Relaxed crystal structures

Ca3As2P (P-62m), relaxed in r2SCAN+rVV10:
{"group": "P-62m", "cell": {"a": 7.751, "c": 5.825}, "sites": [["Ca", "3f", 0.3063, 0, 0], ["Ca", "3g", 0.6519, 0, 0.5], ["As", "4h", "1/3", "2/3", 0.2181], ["P", "2e", 0, 0, 0.3051]]}

Ca2BeAs2 (P-6m2), relaxed in r2SCAN+rVV10:
{"group": "P-6m2", "cell": {"a": 4.004, "c": 7.961}, "sites": [["Ca", "2g", 0, 0, 0.2906], ["As", "1c", "1/3", "2/3", 0], ["Be", "1e", "2/3", "1/3", 0], ["As", "1f", "2/3", "1/3", 0.5]]}

Ca2CdAs2 (Cmc21), relaxed in r2SCAN+rVV10:
{"group": "Cmc2_1", "cell": {"a": 4.298, "b": 16.372, "c": 7.119}, "sites": [["Ca", "4a", 0, 0.3001, 0.59], ["Ca", "4a", 0, 0.4673, 0.2475], ["Cd", "4a", 0, 0.0987, 0.4117], ["As", "4a", 0, 0.0643, 0.0353], ["As", "4a", 0, 0.3192, 0.0185]]}

Ca3Cu2Be2As4 (P-3m1), relaxed in r2SCAN+rVV10:
{"group": "P-3m1", "cell": {"a": 4.047, "c": 14.627}, "sites": [["Ca", "1a", 0, 0, 0], ["Ca", "2c", 0, 0, 0.2739], ["As", "2d", "1/3", "2/3", 0.1368], ["Cu", "2d", "1/3", "2/3", 0.8619], ["As", "2d", "1/3", "2/3", 0.6002], ["Be", "2d", "1/3", "2/3", 0.4429]]}

Ca3Cu2Al2As4 (R-3m), relaxed in r2SCAN+rVV10:
{"group": "R-3m", "cell": {"a": 4.078, "c": 48.835}, "sites": [["Ca", "3a", 0, 0, 0], ["Ca", "6c", 0, 0, 0.0814], ["As", "6c", 0, 0, 0.3741], ["Cu", "6c", 0, 0, 0.7079], ["As", "6c", 0, 0, 0.7869], ["Al", "6c", 0, 0, 0.4739]]}

Ca2CuBe2As3 (P3m1), relaxed in r2SCAN+rVV10:
{"group": "P3m1", "cell": {"a": 3.987, "c": 10.793}, "sites": [["Ca", "1a", 0, 0, 0.187], ["Ca", "1a", 0, 0, 0.8062], ["As", "1b", "1/3", "2/3", -0.0006], ["Cu", "1c", "2/3", "1/3", -0.0048], ["As", "1c", "2/3", "1/3", 0.3587], ["As", "1b", "1/3", "2/3", 0.6311], ["Be", "1b", "1/3", "2/3", 0.4178], ["Be", "1c", "2/3", "1/3", 0.573]]}

Ca3Mg2Cu2As4 (P-3m1), relaxed in r2SCAN+rVV10:
{"group": "P-3m1", "cell": {"a": 4.223, "c": 14.974}, "sites": [["Ca", "1a", 0, 0, 0], ["Ca", "2c", 0, 0, 0.26], ["As", "2d", "1/3", "2/3", 0.1299], ["Cu", "2d", "1/3", "2/3", 0.8694], ["As", "2d", "1/3", "2/3", 0.6202], ["Mg", "2d", "1/3", "2/3", 0.4368]]}
